Relaxed point defects in YGa2 (P6/mmm)

Each is one defect in a periodic cell, named by the atoms that it adds and removes. Nearby atoms may have rearranged, and its site needn't be the most stable one. Unless it was free, the lattice is the bulk crystal's, which may come from another functional.

Tl in place of one Ga atom (Ga31TlY16), relaxed in r2SCAN:
48
Lattice="-6.2637 3.6163 -8.2704 2.0879 -10.849 0 4.1758 -21.698 16.5408" pbc="T T T"
Tl -4.177 -4.821 -6.203
Ga -4.18 -2.275 -6.203
Y -2.085 -10.834 -4.126
Ga -2.086 -13.261 -2.083
Ga 0.002 -9.644 -2.052
Ga -2.087 -8.439 -2.064
Ga -2.09 -6.026 -2.087
Ga -4.176 -4.822 -2.09
Ga -2.091 -1.204 -2.068
Y -2.099 -10.859 -0.009
Y -0.049 -7.204 -0.013
Y -2.096 -3.619 -0.008
Y 0.002 -0.049 -0.01
Ga -0.011 -16.87 2.068
Ga -2.09 -15.669 2.068
Ga -2.079 -13.274 2.068
Ga 2.085 -13.255 2.068
Ga -0.005 -12.084 2.068
Ga -0.12 -9.708 2.068
Ga -2.122 -8.421 2.068
Ga -0.032 -4.801 2.068
Y -0.012 -21.708 4.144
Y 2.039 -18.053 4.148
Y -0.008 -14.468 4.143
Y 2.09 -10.898 4.146
Ga 0.002 -24.11 6.219
Ga 2.09 -20.493 6.187
Ga 0.001 -19.288 6.2
Ga -0.002 -16.875 6.222
Ga -2.088 -15.671 6.225
Ga 2.089 -15.671 6.2
Ga 2.087 -13.26 6.203
Ga -0.003 -12.053 6.203
Y 0.003 -21.683 8.261
Y 2.111 -18.095 8.26
Y 0.043 -14.443 8.26
Y 2.086 -10.84 8.263
Ga 2.206 -27.793 10.338
Ga 4.17 -24.109 10.338
Ga 2.111 -22.884 10.338
Ga 2.104 -20.493 10.338
Ga 0.011 -19.323 10.338
Ga 2.124 -15.663 10.338
Y 2.131 -25.292 12.416
Y 4.174 -21.689 12.413
Y 2.111 -18.095 12.416
Ga 4.177 -26.52 14.476
Ga 4.175 -24.109 14.473
